Relaxed structures from a DFT study of PCl3 adsorbed on Si(100)-(2×1), with one H on each dimer atom

They can include metastable forms and reference structures, such as a clean host or a free molecule. Learned potentials proposed many of the starting structures, and made any amorphous part.

A slab (Cl3H24PSi56), relaxed in r2SCAN+rVV10 with the first 32 atoms held:
84
Lattice="10.8715 0 0 0 10.8715 0 0 0 31" pbc="T T F"
H 0.806 0.806 5.006
H 6.239 0.804 5
H 1.912 1.912 5.006
H 7.35 1.914 5
H 3.524 3.524 5.006
H 8.957 3.522 5
H 4.63 4.63 5.006
H 10.068 4.632 5
H 0.804 6.239 5
H 6.242 6.242 5.006
H 7.348 7.348 5.006
H 1.914 7.35 5
H 3.522 8.957 5
H 8.959 8.959 5.006
H 4.632 10.068 5
H 10.066 10.066 5.006
Si 0 0 5.928
Si 5.436 0 5.928
Si 2.718 2.718 5.928
Si 8.154 2.718 5.928
Si 0 5.436 5.928
Si 5.436 5.436 5.928
Si 2.718 8.154 5.928
Si 8.154 8.154 5.928
Si 4.077 1.359 7.287
Si 9.513 1.359 7.287
Si 1.359 4.077 7.287
Si 6.795 4.077 7.287
Si 4.077 6.795 7.287
Si 9.513 6.795 7.287
Si 1.359 9.513 7.287
Si 6.795 9.513 7.287
Si 8.13 0.023 8.644
Si 5.459 2.693 8.643
Si 10.848 2.742 8.644
Si 8.177 5.415 8.644
Si 2.694 5.459 8.643
Si 0.021 8.131 8.644
Si 5.413 8.178 8.644
Si 2.744 10.848 8.643
Si 1.362 1.36 9.914
Si 4.076 4.074 9.914
Si 6.796 6.798 9.92
Si 9.51 9.512 9.92
Si 6.794 1.357 10.086
Si 9.513 4.08 10.084
Si 1.357 6.795 10.084
Si 4.079 9.514 10.086
Si 2.718 2.718 11.233
Si 5.437 5.431 11.226
Si 8.149 8.159 11.243
Si 0.006 10.87 11.226
Si 5.436 0 11.492
Si 8.154 2.72 11.481
Si 10.87 5.438 11.489
Si 2.717 8.154 11.482
Si 9.598 1.287 12.71
Si 3.999 1.437 12.728
Si 1.436 4 12.727
Si 6.718 4.152 12.724
Si 4.15 6.711 12.711
Si 9.433 6.875 12.731
Si 6.868 9.44 12.745
Si 1.284 9.59 12.725
Si 2.211 0.507 13.947
Si 0.507 2.21 13.944
Si 4.929 3.225 13.946
Si 3.226 4.929 13.944
Si 7.644 5.94 13.947
Si 5.932 7.634 13.938
Si 10.367 8.664 13.947
Si 8.674 10.377 13.937
H 2.589 0.127 15.341
H 0.12 2.585 15.336
H 5.309 2.848 15.34
H 2.851 5.315 15.336
H 8.021 5.559 15.34
H 5.502 7.984 15.325
H 10.745 8.289 15.341
H 8.326 10.808 15.324
P 7.725 8.589 16.999
Cl 6.314 10.004 17.496
Cl 7.074 6.996 18.125
Cl 9.32 9.232 18.127

A slab (Cl3H24PSi56), relaxed in r2SCAN+rVV10 with the first 32 atoms held:
84
Lattice="10.8715 0 0 0 10.8715 0 0 0 31" pbc="T T F"
H 0.806 0.806 5.006
H 6.239 0.804 5
H 1.912 1.912 5.006
H 7.35 1.914 5
H 3.524 3.524 5.006
H 8.957 3.522 5
H 4.63 4.63 5.006
H 10.068 4.632 5
H 0.804 6.239 5
H 6.242 6.242 5.006
H 7.348 7.348 5.006
H 1.914 7.35 5
H 3.522 8.957 5
H 8.959 8.959 5.006
H 4.632 10.068 5
H 10.066 10.066 5.006
Si 0 0 5.928
Si 5.436 0 5.928
Si 2.718 2.718 5.928
Si 8.154 2.718 5.928
Si 0 5.436 5.928
Si 5.436 5.436 5.928
Si 2.718 8.154 5.928
Si 8.154 8.154 5.928
Si 4.077 1.359 7.287
Si 9.513 1.359 7.287
Si 1.359 4.077 7.287
Si 6.795 4.077 7.287
Si 4.077 6.795 7.287
Si 9.513 6.795 7.287
Si 1.359 9.513 7.287
Si 6.795 9.513 7.287
Si 8.132 0.024 8.645
Si 5.462 2.694 8.642
Si 10.848 2.741 8.645
Si 8.178 5.41 8.642
Si 2.695 5.46 8.644
Si 0.024 8.133 8.644
Si 5.412 8.177 8.643
Si 2.739 10.849 8.644
Si 1.356 1.357 9.921
Si 4.081 4.077 9.914
Si 6.795 6.791 9.913
Si 9.514 9.515 9.921
Si 6.797 1.36 10.085
Si 9.512 4.075 10.085
Si 1.359 6.798 10.084
Si 4.074 9.513 10.083
Si 10.867 0.005 11.246
Si 2.725 2.715 11.226
Si 5.436 5.436 11.233
Si 8.156 8.147 11.226
Si 5.434 0 11.481
Si 8.154 2.718 11.491
Si 0 5.438 11.481
Si 2.717 8.156 11.488
Si 9.584 1.288 12.747
Si 4.002 1.435 12.726
Si 1.444 4.005 12.707
Si 6.717 4.155 12.727
Si 4.154 6.718 12.726
Si 9.436 6.87 12.726
Si 6.868 9.428 12.708
Si 1.281 9.591 12.733
Si 2.215 0.509 13.949
Si 0.523 2.223 13.933
Si 4.929 3.226 13.945
Si 3.225 4.928 13.942
Si 7.646 5.943 13.945
Si 5.944 7.648 13.942
Si 8.65 10.35 13.935
Si 10.362 8.658 13.95
H 2.59 0.14 15.346
H 0.19 2.654 15.323
H 5.306 2.85 15.34
H 2.837 5.303 15.334
H 8.022 5.565 15.34
H 5.569 8.035 15.334
H 10.732 8.282 15.347
H 8.219 10.684 15.324
P 8.694 2.197 16.741
Cl 10.045 0.841 17.508
Cl 7 1.651 17.772
Cl 9.243 3.888 17.777

A slab (Cl3H24PSi56), relaxed in r2SCAN+rVV10 with the first 32 atoms held:
84
Lattice="10.8715 0 0 0 10.8715 0 0 0 31" pbc="T T F"
H 0.806 0.806 5.006
H 6.239 0.804 5
H 1.912 1.912 5.006
H 7.35 1.914 5
H 3.524 3.524 5.006
H 8.957 3.522 5
H 4.63 4.63 5.006
H 10.068 4.632 5
H 0.804 6.239 5
H 6.242 6.242 5.006
H 7.348 7.348 5.006
H 1.914 7.35 5
H 3.522 8.957 5
H 8.959 8.959 5.006
H 4.632 10.068 5
H 10.066 10.066 5.006
Si 0 0 5.928
Si 5.436 0 5.928
Si 2.718 2.718 5.928
Si 8.154 2.718 5.928
Si 0 5.436 5.928
Si 5.436 5.436 5.928
Si 2.718 8.154 5.928
Si 8.154 8.154 5.928
Si 4.077 1.359 7.287
Si 9.513 1.359 7.287
Si 1.359 4.077 7.287
Si 6.795 4.077 7.287
Si 4.077 6.795 7.287
Si 9.513 6.795 7.287
Si 1.359 9.513 7.287
Si 6.795 9.513 7.287
Si 8.149 0.017 8.64
Si 5.435 2.705 8.642
Si 10.846 2.744 8.648
Si 2.701 5.441 8.641
Si 8.182 5.407 8.648
Si 0.013 8.155 8.642
Si 5.417 8.173 8.642
Si 2.743 10.847 8.648
Si 1.357 1.361 9.922
Si 6.799 6.791 9.917
Si 6.794 1.363 10.029
Si 4.045 4.052 9.964
Si 1.355 6.795 10.029
Si 9.537 9.545 9.963
Si 9.516 4.074 10.1
Si 4.083 9.507 10.081
Si 5.434 5.425 11.231
Si 8.164 8.156 11.23
Si 0.039 0.046 11.308
Si 2.671 2.679 11.309
Si 5.477 0.004 11.441
Si 2.715 8.112 11.44
Si 8.118 2.694 11.457
Si 0.024 5.471 11.457
Si 4.064 1.414 12.716
Si 6.717 4.148 12.72
Si 4.153 6.71 12.714
Si 9.441 6.872 12.72
Si 6.88 9.437 12.713
Si 1.303 9.524 12.714
Si 9.531 1.29 12.757
Si 1.428 4.059 12.758
H 9.505 4.086 13.827
Si 7.636 5.953 13.928
Si 5.939 7.651 13.922
Si 10.558 3.032 13.958
Si 4.945 3.218 13.961
Si 3.251 4.933 13.972
Si 10.371 8.644 13.961
Si 8.656 10.339 13.972
Si 2.85 10.736 13.987
H 3.816 9.77 14.583
H 7.984 5.607 15.332
H 5.566 8.023 15.318
H 5.326 2.838 15.353
H 2.909 5.325 15.369
H 10.752 8.263 15.352
H 8.264 10.68 15.368
Cl 1.935 0.776 15.623
P 10.59 2.996 16.274
Cl 8.526 2.775 16.444
Cl 10.825 5.059 16.445

A slab (Cl3H24PSi56), relaxed in r2SCAN+rVV10 with the first 32 atoms held:
84
Lattice="10.8715 0 0 0 10.8715 0 0 0 31" pbc="T T F"
H 0.806 0.806 5.006
H 6.239 0.804 5
H 1.912 1.912 5.006
H 7.35 1.914 5
H 3.524 3.524 5.006
H 8.957 3.522 5
H 4.63 4.63 5.006
H 10.068 4.632 5
H 0.804 6.239 5
H 6.242 6.242 5.006
H 7.348 7.348 5.006
H 1.914 7.35 5
H 3.522 8.957 5
H 8.959 8.959 5.006
H 4.632 10.068 5
H 10.066 10.066 5.006
Si 0 0 5.928
Si 5.436 0 5.928
Si 2.718 2.718 5.928
Si 8.154 2.718 5.928
Si 0 5.436 5.928
Si 5.436 5.436 5.928
Si 2.718 8.154 5.928
Si 8.154 8.154 5.928
Si 4.077 1.359 7.287
Si 9.513 1.359 7.287
Si 1.359 4.077 7.287
Si 6.795 4.077 7.287
Si 4.077 6.795 7.287
Si 9.513 6.795 7.287
Si 1.359 9.513 7.287
Si 6.795 9.513 7.287
Si 8.126 0.029 8.644
Si 0 2.733 8.644
Si 5.461 2.693 8.645
Si 8.164 5.418 8.641
Si 2.693 5.461 8.648
Si 0.02 8.134 8.642
Si 5.421 8.155 8.644
Si 2.737 10.861 8.641
Si 4.078 4.076 9.92
Si 9.508 9.517 9.913
Si 1.387 1.376 9.957
Si 9.522 4.081 10.04
Si 6.778 6.767 9.957
Si 4.073 9.504 10.041
Si 6.791 1.363 10.093
Si 1.354 6.8 10.083
Si 10.869 0.007 11.23
Si 8.146 8.157 11.231
Si 2.758 2.75 11.295
Si 5.404 5.396 11.294
Si 8.187 2.743 11.45
Si 10.839 5.444 11.459
Si 2.71 8.186 11.459
Si 5.412 10.84 11.451
Si 9.584 1.292 12.713
Si 4.006 1.38 12.746
Si 1.378 4.018 12.714
Si 6.775 4.148 12.745
Si 4.136 6.775 12.716
Si 9.43 6.885 12.723
Si 6.861 9.442 12.713
Si 1.269 9.596 12.723
Si 10.347 8.679 13.941
Si 8.651 10.375 13.925
Si 2.183 0.502 13.964
H 6.766 1.387 14.025
Si 0.488 2.216 13.951
Si 5.711 2.443 13.967
Si 2.869 5.283 13.996
Si 7.652 5.971 13.964
Si 5.938 7.666 13.951
H 3.803 4.346 14.686
H 0.105 2.6 15.341
H 5.555 8.049 15.342
H 8.29 10.737 15.326
H 2.513 0.106 15.36
H 8.049 5.64 15.36
H 10.68 8.345 15.351
Cl 1.871 6.281 15.517
P 5.409 2.753 16.235
Cl 5.151 0.732 16.646
Cl 7.434 2.988 16.637
